Relaxed point defects in ScCuO2 (R-3m)

Each is one defect in a periodic cell, named by the atoms that it adds and removes. Nearby atoms may have rearranged, and its site needn't be the most stable one. Unless it was free, the lattice is the bulk crystal's, which may come from another functional.

Cu in place of one O atom (Cu16O29Sc15, charge -1), loosely relaxed in r2SCAN:
60
Lattice="4.8233 -8.3542 0 -3.2155 -7.426 5.677 -8.0389 -0.9282 -5.677" pbc="T T T"
Sc -6.44 -3.694 -5.67
O -4.811 -4.668 -4.656
O -3.246 -7.422 -4.607
O -6.421 -1.838 -4.588
Cu -4.809 -10.219 -2.858
Cu -6.545 -7.458 -2.887
Cu -1.609 -4.737 -2.872
Cu -3.449 -1.763 -2.871
Cu -3.148 -7.494 -2.772
Cu -0.096 -7.52 -2.803
Cu -4.827 -4.66 -2.839
Cu -8.063 -4.65 -2.845
Cu -1.612 -10.088 -2.749
O -6.487 -7.391 -1.064
O -1.618 -4.624 -1.068
O -3.216 -1.873 -1.078
O -6.438 -13.015 -1.048
O -3.222 -13.027 -1.021
O -8.02 -10.233 -0.972
O -4.808 -10.214 -1.031
O -9.678 -7.401 -0.979
O -0.025 -7.436 -0.981
O -4.847 -4.654 -1.024
O -1.676 -10.115 -0.9
O -3.159 -7.511 -0.926
Sc -4.883 -8.304 -0.165
Sc -3.219 -11.199 -0.058
Sc -8.092 -8.361 -0.051
Sc 1.624 -8.359 -0.064
Sc 0.002 -5.546 -0.052
Sc -4.856 -13.969 0.009
Sc -6.467 -11.159 -0.049
Sc 0.009 -11.12 -0.015
Sc -3.193 -5.564 -0.007
Sc -1.583 -2.768 -0.045
Sc 0.001 -0.017 0.005
Sc -6.44 -5.568 0.054
Sc -1.538 -8.314 0.321
O -3.225 -14.864 1.049
O -4.855 -12.122 0.982
O -1.615 -12.065 0.999
O -6.481 -9.263 0.978
O 0.18 -9.343 0.976
O 3.202 -9.282 1.002
O -4.832 -6.52 0.97
O 1.608 -6.497 0.973
O -1.579 -6.318 0.99
O -3.214 -3.706 0.987
O -0.007 -3.715 1.015
Cu -4.524 -9.867 1.944
Cu -2.637 -9.043 2.743
Cu 1.626 -12.05 2.807
Cu -1.662 -11.816 2.818
Cu -0.26 -9.059 2.821
Cu -1.57 -6.913 2.824
Cu -4.705 -6.687 2.792
O 0.043 -14.86 4.618
O -1.594 -12.028 4.637
O -3.197 -9.273 4.711
Sc -0.006 -13.005 5.65

Cu in place of one O atom (Cu16O29Sc15, charge -3), loosely relaxed in r2SCAN:
60
Lattice="4.8233 -8.3542 0 -3.2155 -7.426 5.677 -8.0389 -0.9282 -5.677" pbc="T T T"
Sc -3.213 -9.291 -5.534
O -3.195 -7.37 -4.673
O -4.801 -4.647 -4.726
O -6.374 -1.859 -4.58
Cu -6.344 -7.358 -2.887
Cu -3.209 -7.294 -2.852
Cu -4.777 -4.732 -2.911
Cu -1.782 -10.25 -2.763
Cu -4.67 -10.234 -2.764
Cu -8.037 -4.472 -2.847
O -6.448 -12.983 -1.106
O -8.041 -10.189 -1.119
O -6.499 -7.378 -1.09
O 0.066 -7.358 -1.094
O -4.787 -4.626 -1.102
O -3.204 -1.843 -1.125
O -3.244 -12.873 -1.019
O -9.707 -7.469 -1.031
O -3.221 -7.401 -1.033
O -1.629 -4.724 -0.988
O -4.716 -10.183 -0.922
O -1.728 -10.184 -0.927
Sc -4.819 -13.899 -0.121
Sc -6.449 -11.084 -0.071
Sc 0.008 -11.083 -0.094
Sc 1.632 -8.389 -0.072
Sc -4.9 -8.298 -0.052
Sc -1.535 -8.303 -0.078
Sc -6.458 -5.502 -0.111
Sc -1.63 -2.77 -0.101
Sc -8.057 -8.38 -0.034
Sc -3.226 -5.568 0.022
Sc 0.035 -5.549 0.028
Sc -3.233 -11.032 0.458
O -3.231 -14.813 0.942
O -6.518 -9.27 0.945
O 0.077 -9.265 0.92
O -4.956 -12.158 0.977
O -1.496 -12.127 0.952
O 1.659 -6.526 0.988
O -4.908 -6.399 0.954
O -1.54 -6.432 1.011
O -3.238 -3.686 0.964
O 0.019 -3.709 1.006
O 3.162 -9.283 1.091
Cu -3.218 -8.631 1.845
Cu -1.01 -9.432 2.649
Cu -5.436 -9.395 2.674
Cu -3.214 -14.698 2.763
Cu -4.842 -12.051 2.828
Cu 1.585 -12.068 2.769
Cu -1.631 -11.967 2.808
Cu -4.712 -6.75 2.781
Cu -1.729 -6.744 2.816
Cu -3.247 -10.287 3.254
O 0.077 -14.897 4.633
O -1.567 -12.148 4.672
O -3.216 -9.198 4.867
Sc 0.024 -13.016 5.61
Sc -1.571 -10.193 5.555

Cu in place of one O atom (Cu16O29Sc15, charge +2, atomic moments summing to 0.7 μB), relaxed in r2SCAN:
60
Lattice="4.8233 -8.3542 0 -3.2155 -7.426 5.677 -8.0389 -0.9282 -5.677" pbc="T T T"
Sc -3.231 -9.294 -5.643
Sc -6.44 -3.714 -5.611
O -3.237 -7.414 -4.653
O -4.801 -4.653 -4.655
O -6.423 -1.844 -4.614
Cu -6.454 -7.361 -2.876
Cu -8.067 -4.672 -2.862
Cu -4.762 -10.23 -2.837
Cu -1.621 -10.14 -2.795
Cu -3.195 -7.452 -2.827
Cu -0.042 -7.477 -2.838
Cu -1.586 -4.782 -2.844
Cu -4.848 -4.675 -2.825
Cu -3.417 -1.7 -2.827
O -6.514 -7.388 -1.059
O -3.225 -13.065 -1.044
O -6.414 -12.993 -1.037
O -8.048 -10.2 -1.012
O -4.794 -10.196 -1.008
O -1.658 -10.165 -0.961
O -9.661 -7.451 -1.018
O -3.194 -7.472 -0.99
O 0.031 -7.412 -1.025
O -4.849 -4.653 -0.996
O -1.625 -4.682 -1.033
O -3.272 -1.831 -1.018
Sc -3.211 -11.265 -0.169
Sc -4.924 -8.268 -0.234
Sc -1.5 -8.286 -0.069
Sc -1.613 -2.78 -0.085
Sc -4.856 -13.963 0.007
Sc -6.463 -11.162 -0.037
Sc -0.005 -11.144 0.028
Sc -8.081 -8.354 0.021
Sc 1.643 -8.348 0.038
Sc -3.227 -5.564 0.03
Sc 0.016 -5.533 0.001
Sc -6.436 -5.571 0.069
O -3.241 -14.861 1.029
O -1.659 -12.052 1.002
O -4.811 -12.042 1.009
O -6.375 -9.273 1.021
O -0.006 -9.263 1.027
O 3.209 -9.313 1.022
O -4.835 -6.562 0.992
O -1.598 -6.503 1.017
O 1.62 -6.472 0.989
O -3.212 -3.707 1.005
O -0.04 -3.706 1.003
Cu -4.535 -9.923 1.996
Cu 1.658 -12.04 2.822
Cu -1.73 -11.856 2.817
Cu -0.077 -9.272 2.84
Cu -4.754 -6.699 2.817
Cu -1.639 -6.602 2.833
Cu -2.597 -9.057 2.883
O 0.013 -14.884 4.642
O -1.621 -12.021 4.64
O -3.185 -9.272 4.672
Sc -0.009 -12.997 5.612

Cu in place of one O atom (Cu16O29Sc15, charge -2, atomic moments summing to 0.8 μB), loosely relaxed in r2SCAN:
60
Lattice="4.8233 -8.3542 0 -3.2155 -7.426 5.677 -8.0389 -0.9282 -5.677" pbc="T T T"
Sc -3.213 -9.296 -5.568
O -3.205 -7.382 -4.665
O -4.796 -4.653 -4.723
O -6.388 -1.848 -4.585
Cu -6.345 -7.358 -2.885
Cu -4.794 -4.731 -2.91
Cu -1.663 -4.627 -2.86
Cu -4.661 -10.215 -2.772
Cu -1.788 -10.219 -2.765
Cu -3.218 -7.367 -2.839
Cu -8.035 -4.483 -2.825
O -6.447 -12.993 -1.107
O -8.065 -10.2 -1.12
O -6.487 -7.38 -1.081
O 0.059 -7.362 -1.084
O -4.806 -4.631 -1.103
O -3.184 -1.853 -1.13
O -3.238 -12.867 -0.992
O -9.703 -7.458 -1.037
O -3.222 -7.441 -1.013
O -1.609 -4.697 -1.016
O -4.712 -10.185 -0.926
O -1.733 -10.187 -0.927
Sc -4.831 -13.91 -0.103
Sc -6.46 -11.091 -0.091
Sc 0.021 -11.083 -0.106
Sc 1.641 -8.39 -0.074
Sc -1.511 -8.309 -0.074
Sc -6.457 -5.514 -0.087
Sc -1.624 -2.768 -0.069
Sc -8.066 -8.382 -0.04
Sc -4.922 -8.307 -0.045
Sc -3.222 -5.56 -0.027
Sc 0.032 -5.548 0.044
Sc -3.234 -11.076 0.373
O -6.528 -9.282 0.93
O 0.089 -9.274 0.91
O -4.877 -6.411 0.95
O -3.234 -14.82 0.952
O -4.95 -12.144 0.978
O -1.502 -12.114 0.977
O 1.655 -6.517 0.985
O -1.57 -6.433 0.992
O -3.241 -3.699 0.954
O 0.013 -3.716 1.029
O 3.176 -9.279 1.081
Cu -3.207 -8.555 1.934
Cu -5.449 -9.354 2.67
Cu -0.977 -9.365 2.665
Cu -3.247 -14.744 2.772
Cu 1.583 -12.089 2.764
Cu -1.559 -11.993 2.817
Cu -4.733 -6.699 2.779
Cu -1.7 -6.696 2.81
Cu -3.232 -10.303 3.213
O 0.073 -14.888 4.626
O -1.589 -12.114 4.66
O -3.209 -9.233 4.841
Sc 0.022 -13.014 5.612
Sc -1.576 -10.187 5.613

Cu in place of one O atom (Cu16O29Sc15, charge -4, atomic moments summing to 0.7 μB), loosely relaxed in r2SCAN:
60
Lattice="4.8233 -8.3542 0 -3.2155 -7.426 5.677 -8.0389 -0.9282 -5.677" pbc="T T T"
O -3.194 -7.409 -4.676
O -4.786 -4.629 -4.707
O -6.407 -1.799 -4.627
Cu -6.333 -7.353 -2.89
Cu -4.737 -4.729 -2.902
Cu -1.715 -4.654 -2.853
Cu -4.675 -10.165 -2.796
Cu -1.778 -10.161 -2.8
Cu -3.192 -7.336 -2.833
Cu -8.029 -4.467 -2.842
O -6.452 -12.978 -1.088
O -8.062 -10.194 -1.109
O -9.632 -7.378 -1.069
O -6.47 -7.39 -1.091
O 0.039 -7.369 -1.094
O -4.759 -4.6 -1.103
O -3.177 -1.843 -1.116
O -3.258 -12.851 -1.025
O -4.741 -10.159 -0.952
O -1.704 -10.151 -0.961
O -3.214 -7.396 -0.991
O -1.665 -4.669 -0.993
Sc -4.822 -13.901 -0.095
Sc -6.446 -11.064 -0.095
Sc 0.008 -11.059 -0.117
Sc 1.63 -8.359 -0.08
Sc -8.057 -8.346 -0.055
Sc -6.433 -5.496 -0.147
Sc -9.608 -11.105 -0.03
Sc 0.016 -5.532 -0.039
Sc -1.637 -2.753 -0.017
Sc -4.885 -8.275 0.059
Sc -1.545 -8.278 0.051
Sc -3.221 -5.575 0.104
Sc -3.232 -11.063 0.352
O -3.214 -14.795 0.945
O -1.497 -12.107 0.933
O -6.546 -9.274 0.944
O 0.104 -9.268 0.929
O -4.958 -6.335 0.932
O -4.962 -12.141 0.974
O 1.631 -6.497 0.983
O -1.476 -6.362 0.996
O -3.256 -3.662 0.993
O 0.026 -3.728 1.028
O 3.195 -9.225 1.052
Cu -3.221 -8.827 1.863
Cu -5.443 -9.419 2.699
Cu -0.985 -9.409 2.71
Cu -3.266 -14.726 2.766
Cu -1.523 -11.97 2.791
Cu 1.533 -12.034 2.791
Cu -4.484 -7.035 2.782
Cu -1.977 -7.034 2.797
Cu -3.252 -10.434 3.303
O -0.001 -14.807 4.617
O -1.54 -12.09 4.66
O -3.216 -9.291 4.888
Sc 0.019 -13.008 5.642
Sc -3.21 -7.398 5.567

Cu in place of one Sc atom (Cu16O30Sc14, charge -1, atomic moments summing to 1 μB), relaxed in r2SCAN:
60
Lattice="4.8233 -8.3542 0 -3.2155 -7.426 5.677 -8.0389 -0.9282 -5.677" pbc="T T T"
Sc -4.794 -6.511 -5.651
O -4.835 -4.612 -4.662
O -6.494 -1.853 -4.686
O -3.216 -7.215 -4.569
Cu -4.753 -10.189 -2.867
Cu -1.661 -10.203 -2.87
Cu -6.43 -7.436 -2.831
Cu -0.01 -7.439 -2.835
Cu -3.216 -7.318 -2.784
Cu -8.033 -4.658 -2.833
Cu -4.819 -4.641 -2.838
O -6.434 -12.971 -1.03
O -3.218 -13.004 -1.014
O -8.047 -10.196 -1.029
O -4.835 -10.196 -1.042
O -1.594 -10.209 -1.043
O -9.722 -7.431 -0.996
O -6.456 -7.425 -1.011
O -3.216 -7.423 -0.977
O 0.026 -7.441 -1.015
O -4.821 -4.652 -1.01
O -1.615 -4.68 -1.012
O -3.2 -1.857 -1.024
Sc -4.869 -13.938 0.026
Sc -6.448 -11.128 0.003
Sc -3.223 -11.137 -0.04
Sc 0.014 -11.134 -0.013
Sc -8.116 -8.351 -0.001
Sc -4.842 -8.351 0
Sc -1.588 -8.358 -0.004
Sc 1.686 -8.357 -0.003
Sc -6.445 -5.575 0.008
Sc -3.208 -5.571 0.036
Sc 0.019 -5.58 -0.007
Sc -1.561 -2.771 -0.029
O -3.23 -14.852 1.02
O -1.609 -12.056 1.003
O -4.814 -12.028 1.008
O -6.456 -9.267 1.011
O -3.215 -9.286 0.973
O 0.025 -9.284 1.007
O 3.292 -9.277 0.991
O -4.837 -6.5 1.039
O -1.595 -6.511 1.037
O 1.616 -6.512 1.025
O -3.213 -3.705 1.009
O 0.004 -3.738 1.026
Cu -4.821 -12.066 2.836
Cu -1.614 -12.068 2.831
Cu 1.604 -12.049 2.828
Cu -3.215 -9.387 2.78
Cu -6.42 -9.27 2.831
Cu 0.001 -9.273 2.827
Cu -4.768 -6.506 2.866
Cu -1.678 -6.52 2.862
O -3.215 -9.489 4.566
O 0.065 -14.857 4.682
O -1.595 -12.096 4.655
Sc -1.636 -10.2 5.645
Cu -3.214 -7.429 5.672

Sc in place of one O atom (Cu15O29Sc16, charge +1), loosely relaxed in r2SCAN:
60
Lattice="4.8233 -8.3542 0 -3.2155 -7.426 5.677 -8.0389 -0.9282 -5.677" pbc="T T T"
Sc -3.22 -9.332 -5.49
O -3.227 -7.412 -4.681
O -4.851 -4.681 -4.693
O -6.379 -1.881 -4.688
Cu -1.612 -10.173 -2.851
Cu -6.328 -7.355 -2.857
Cu -7.918 -4.784 -2.857
Cu -4.937 -4.767 -2.855
Cu -4.813 -10.172 -2.825
Cu -3.239 -7.5 -2.84
Cu -0.077 -7.404 -2.844
O -9.818 -7.518 -1.228
O -6.434 -12.972 -1.1
O -8.015 -10.25 -1.089
O -3.219 -1.883 -1.098
O -3.154 -13.06 -1.009
O -4.785 -10.207 -0.979
O -1.656 -10.191 -1.011
O -3.215 -7.502 -0.992
O -6.328 -7.378 -0.973
O -0.107 -7.377 -0.954
O -4.882 -4.724 -1.009
O -1.542 -4.701 -1.026
Sc -4.856 -13.97 -0.12
Sc -3.214 -11.245 -0.052
Sc -8.052 -8.37 -0.149
Sc 1.622 -8.365 -0.146
Sc -3.208 -5.569 -0.127
Sc -1.584 -2.78 -0.111
Sc -6.444 -11.165 0.038
Sc 0.005 -11.162 -0.047
Sc -4.846 -8.375 0.014
Sc -1.577 -8.375 0.022
Sc -6.442 -5.62 0.225
Sc 0.023 -5.561 0.175
O 0.066 -9.292 0.948
O 1.746 -6.578 0.945
O -3.201 -3.73 0.935
O -3.369 -14.956 0.953
O -4.826 -12.153 0.979
O -1.6 -12.028 0.999
O -6.492 -9.275 0.951
O 3.162 -9.305 1.01
O 0.005 -3.622 0.986
O -4.612 -6.577 1.242
O -1.807 -6.565 1.233
Cu -3.167 -9.641 2.468
Cu -4.666 -12.079 2.808
Cu -1.776 -12.108 2.82
Cu 1.613 -12.04 2.756
Cu 0.003 -9.27 2.769
Cu -6.437 -9.195 2.766
Sc -3.237 -7.027 2.799
Cu -0.683 -6.228 2.839
Cu -0.92 -14.476 2.87
O 0.184 -14.93 4.454
O -3.223 -9.188 4.527
O -1.682 -12.095 4.659
Sc -1.625 -10.203 5.539
Sc 0.008 -12.999 5.574

Sc in place of one O atom (Cu15O29Sc16, charge +3), loosely relaxed in r2SCAN:
60
Lattice="4.8233 -8.3542 0 -3.2155 -7.426 5.677 -8.0389 -0.9282 -5.677" pbc="T T T"
Sc -3.22 -9.328 -5.46
O -4.848 -4.66 -4.707
O -6.396 -1.89 -4.658
O -3.226 -7.417 -4.65
Cu -6.322 -7.435 -2.868
Cu -0.106 -7.448 -2.865
Cu -8.002 -4.665 -2.895
Cu -4.854 -4.694 -2.87
Cu -4.801 -10.193 -2.819
Cu -1.639 -10.201 -2.818
Cu -3.233 -7.5 -2.809
O -9.793 -7.5 -1.203
O -3.189 -13.061 -1.062
O -6.433 -13.003 -1.083
O -8.023 -10.226 -1.082
O -3.222 -1.868 -1.083
O -4.77 -10.195 -0.977
O -1.657 -10.194 -0.977
O -3.215 -7.496 -0.957
O -6.376 -7.433 -1.028
O -0.045 -7.405 -1.025
O -4.837 -4.702 -1.032
O -1.573 -4.692 -1.043
Sc -4.862 -13.958 -0.059
Sc -3.221 -11.24 -0.058
Sc -8.057 -8.393 -0.071
Sc 1.627 -8.383 -0.077
Sc -3.207 -5.565 -0.075
Sc -1.593 -2.776 -0.125
Sc -6.438 -11.16 -0.002
Sc 0.013 -11.158 -0.028
Sc -4.86 -8.378 0.016
Sc -1.558 -8.366 -0.003
Sc -6.435 -5.597 0.012
Sc 0.022 -5.552 0.047
O -3.272 -14.903 0.975
O -4.822 -12.138 0.978
O -1.599 -12.111 0.991
O -6.485 -9.285 0.966
O 0.054 -9.284 0.962
O 3.174 -9.314 1.018
O 1.661 -6.538 0.974
O -3.189 -3.721 0.953
O 0.006 -3.664 0.956
O -4.686 -6.551 1.23
O -1.748 -6.561 1.237
Cu -3.28 -9.657 2.472
Cu -1.705 -12.09 2.804
Cu -4.727 -12.036 2.801
Cu 1.626 -12.025 2.773
Cu -6.407 -9.289 2.779
Cu 0.035 -9.291 2.779
Cu -0.896 -14.543 2.851
Sc -3.219 -7.101 2.869
Cu -0.722 -6.168 2.855
O 0.142 -14.911 4.469
O -3.218 -9.146 4.499
O -1.647 -12.104 4.624
Sc 0.016 -12.988 5.628
Sc -1.614 -10.198 5.554

Sc in place of one O atom (Cu15O29Sc16, charge +5), loosely relaxed in r2SCAN:
60
Lattice="4.8233 -8.3542 0 -3.2155 -7.426 5.677 -8.0389 -0.9282 -5.677" pbc="T T T"
Sc -3.224 -9.285 -5.275
O -4.832 -4.635 -4.697
O -3.218 -7.367 -4.615
O -6.384 -1.885 -4.626
Cu -6.403 -7.389 -2.983
Cu -8.027 -4.676 -2.991
Cu -1.643 -4.81 -2.854
Cu -4.817 -4.674 -2.863
Cu -4.864 -10.249 -2.822
Cu -1.643 -10.171 -2.799
Cu -3.205 -7.4 -2.786
O -3.244 -13.08 -1.169
O -6.526 -7.383 -1.168
O -7.976 -10.176 -1.061
O -9.77 -7.486 -1.129
O 0.011 -7.368 -1.068
O -3.202 -1.87 -1.076
O -6.386 -12.945 -1.048
O -4.785 -10.184 -0.992
O -1.684 -10.135 -0.967
O -3.202 -7.469 -0.951
O -1.642 -4.758 -1
O -4.817 -4.673 -1.029
Sc -3.237 -11.31 -0.252
Sc -4.985 -8.271 -0.269
Sc 1.644 -8.374 -0.075
Sc -1.478 -8.282 -0.099
Sc 0.141 -5.473 -0.135
Sc -4.851 -13.944 -0.047
Sc -0.022 -11.131 -0.05
Sc -8.056 -8.358 -0.019
Sc -6.453 -5.564 -0.036
Sc -1.686 -2.829 -0.001
Sc -6.417 -11.116 0.053
Sc -3.284 -5.604 0.069
O -1.678 -12.054 0.926
O 1.678 -6.487 0.879
O 0.037 -3.644 0.866
O -3.257 -14.859 0.959
O -4.759 -12.087 1.002
O 3.163 -9.338 1.027
O -6.391 -9.204 0.966
O 0.041 -9.248 0.96
O -4.929 -6.569 1.014
O -3.239 -3.709 0.999
O -2.004 -6.853 1.421
Cu -1.675 -12.077 2.732
Cu -3.233 -14.817 2.779
Cu -0.63 -14.727 2.799
Cu 1.648 -11.96 2.815
Cu -6.321 -9.238 2.785
Cu 0.126 -9.244 2.788
Cu -0.762 -6.119 2.751
Cu -3.511 -10.339 3.103
Sc -3.051 -7.339 3.206
O -3.126 -9.042 4.41
O 0.188 -14.922 4.517
O -1.552 -12.027 4.546
Sc 0.068 -12.953 5.597
Sc -1.531 -10.158 5.586

Sc in place of one O atom (Cu15O29Sc16, charge +2, atomic moments summing to 0.7 μB), loosely relaxed in r2SCAN:
60
Lattice="4.8233 -8.3542 0 -3.2155 -7.426 5.677 -8.0389 -0.9282 -5.677" pbc="T T T"
Sc -3.218 -9.339 -5.494
O -3.225 -7.422 -4.669
O -4.847 -4.675 -4.706
O -6.387 -1.884 -4.67
Cu -6.319 -7.395 -2.862
Cu -0.105 -7.428 -2.853
Cu -7.961 -4.725 -2.868
Cu -4.903 -4.733 -2.871
Cu -4.798 -10.179 -2.819
Cu -1.635 -10.188 -2.831
Cu -3.238 -7.504 -2.827
O -9.798 -7.508 -1.219
O -6.431 -12.99 -1.093
O -8.02 -10.237 -1.081
O -3.217 -1.875 -1.086
O -3.166 -13.061 -1.029
O -4.775 -10.197 -0.974
O -1.657 -10.188 -0.99
O -3.216 -7.499 -0.976
O -6.349 -7.404 -1.002
O -0.076 -7.395 -0.992
O -4.866 -4.709 -1.028
O -1.554 -4.692 -1.041
Sc -4.855 -13.968 -0.09
Sc -8.053 -8.381 -0.106
Sc 1.627 -8.376 -0.107
Sc -3.207 -5.56 -0.125
Sc -1.584 -2.78 -0.11
Sc -6.44 -11.163 0.018
Sc -3.216 -11.243 -0.049
Sc 0.01 -11.158 -0.038
Sc -4.85 -8.375 0.021
Sc -1.571 -8.368 0.015
Sc -6.432 -5.607 0.126
Sc 0.019 -5.559 0.105
O -3.197 -3.73 0.942
O -3.32 -14.93 0.969
O -4.826 -12.149 0.973
O -1.597 -12.065 0.995
O -6.485 -9.279 0.962
O 0.06 -9.285 0.958
O 3.171 -9.306 1.017
O 1.702 -6.556 0.962
O 0.007 -3.655 0.979
O -4.651 -6.546 1.233
O -1.777 -6.548 1.227
Cu -3.234 -9.642 2.497
Cu -4.695 -12.062 2.798
Cu -1.741 -12.097 2.812
Cu 1.621 -12.042 2.762
Cu 0.003 -9.273 2.778
Cu -6.42 -9.241 2.777
Sc -3.234 -7.016 2.802
Cu -0.689 -6.22 2.841
Cu -0.926 -14.515 2.86
O 0.162 -14.919 4.455
O -3.219 -9.194 4.531
O -1.665 -12.104 4.642
Sc 0.014 -12.998 5.599
Sc -1.62 -10.203 5.553

Sc in place of one O atom (Cu15O29Sc16, charge +4, atomic moments summing to 0.6 μB), loosely relaxed in r2SCAN:
60
Lattice="4.8233 -8.3542 0 -3.2155 -7.426 5.677 -8.0389 -0.9282 -5.677" pbc="T T T"
Sc -3.23 -9.305 -5.289
O -4.844 -4.65 -4.711
O -3.228 -7.381 -4.62
O -6.389 -1.897 -4.619
Cu -6.388 -7.415 -2.954
Cu -4.825 -4.679 -2.876
Cu -8.03 -4.621 -2.949
Cu -4.847 -10.25 -2.818
Cu -1.654 -10.185 -2.788
Cu -3.214 -7.433 -2.785
O -6.406 -12.979 -1.067
O -3.244 -13.04 -1.124
O -8.012 -10.195 -1.07
O -9.769 -7.511 -1.133
O -6.481 -7.428 -1.134
O -3.209 -1.86 -1.09
O -4.784 -10.201 -0.988
O -1.684 -10.156 -0.954
O -0.026 -7.389 -1.041
O -4.812 -4.676 -1.046
O -1.62 -4.736 -1.004
O -3.202 -7.473 -0.944
Sc -4.942 -8.313 -0.168
Sc -3.239 -11.268 -0.119
Sc 1.631 -8.38 -0.079
Sc -6.447 -5.58 -0.065
Sc 0.106 -5.497 -0.089
Sc -1.637 -2.803 -0.092
Sc -4.852 -13.947 -0.045
Sc -6.431 -11.14 0.015
Sc -0.003 -11.146 -0.047
Sc -8.057 -8.373 -0.022
Sc -1.521 -8.314 -0.032
Sc -3.264 -5.587 0.051
O -1.627 -12.1 0.936
O 1.671 -6.507 0.902
O 0.023 -3.651 0.902
O -3.254 -14.871 0.963
O -4.816 -12.123 0.999
O 0.051 -9.266 0.964
O 3.154 -9.34 1.029
O -6.434 -9.246 0.961
O -4.912 -6.545 1.02
O -3.203 -3.694 0.974
O -1.939 -6.75 1.401
Cu -1.7 -12.062 2.744
Cu -3.409 -10.026 2.737
Cu -3.241 -14.83 2.795
Cu -0.614 -14.704 2.8
Cu -4.802 -12.122 2.828
Cu 1.665 -11.969 2.794
Cu -6.321 -9.253 2.774
Cu 0.079 -9.277 2.786
Cu -0.753 -6.056 2.789
Sc -3.041 -7.368 3.159
O 0.187 -14.934 4.512
O -3.18 -9.074 4.465
O -1.594 -12.051 4.564
Sc 0.047 -12.97 5.596
Sc -1.566 -10.176 5.58

Sc in place of one Cu atom (Cu14O30Sc16, charge +1, atomic moments summing to 0.7 μB), loosely relaxed in r2SCAN:
60
Lattice="4.8233 -8.3542 0 -3.2155 -7.426 5.677 -8.0389 -0.9282 -5.677" pbc="T T T"
Sc -4.821 -6.499 -5.663
Sc -6.408 -3.703 -5.574
O -3.22 -7.438 -4.651
O -6.444 -1.827 -4.673
O -4.804 -4.647 -4.635
Cu -4.829 -10.165 -2.868
Cu -1.587 -10.156 -2.856
Cu -1.789 -4.714 -2.855
Cu -6.445 -7.407 -2.838
Cu -3.195 -7.413 -2.825
Cu -0.005 -7.442 -2.831
Cu -8.053 -4.721 -2.846
Cu -4.782 -4.646 -2.815
Cu -3.19 -1.927 -2.823
O -4.849 -10.181 -1.05
O -6.426 -12.994 -1.001
O -3.218 -13.045 -1.034
O -8.045 -10.222 -0.988
O -1.584 -10.182 -1.04
O -9.642 -7.408 -1.029
O -6.418 -7.418 -1.013
O -3.216 -7.432 -1
O -0.011 -7.427 -1.01
O -4.836 -4.634 -0.996
O -1.607 -4.618 -1.036
O -3.22 -1.863 -0.995
Sc -3.22 -11.154 -0.221
Sc -4.828 -13.933 0.036
Sc -6.428 -11.128 -0.003
Sc -0.007 -11.124 0.009
Sc -8.031 -8.349 -0.021
Sc -4.834 -8.348 0.018
Sc -1.606 -8.344 0.025
Sc 1.6 -8.347 -0.001
Sc -6.436 -5.577 0.026
Sc -3.22 -5.569 -0.007
Sc 0.002 -5.57 -0.015
Sc -1.632 -2.774 0.071
O -3.217 -14.858 1.028
O -4.773 -12.031 1.007
O -1.671 -12.025 1.015
O -6.435 -9.28 1.026
O -3.22 -9.322 1.035
O 0.005 -9.275 1.03
O 3.231 -9.26 0.994
O -4.821 -6.488 1.027
O -1.606 -6.482 1.012
O 1.602 -6.483 1.014
O -3.232 -3.718 1.032
O -0.007 -3.723 1.018
Cu -1.387 -12.216 2.821
Sc -3.138 -10.16 2.834
Cu -4.871 -6.374 2.84
Cu -1.552 -6.425 2.831
Cu 1.555 -12.089 2.854
Cu -0.068 -9.345 2.86
O -1.613 -12.033 4.637
O -3.21 -9.309 4.621
O -0.008 -14.831 4.652
Sc -3.212 -7.413 5.631
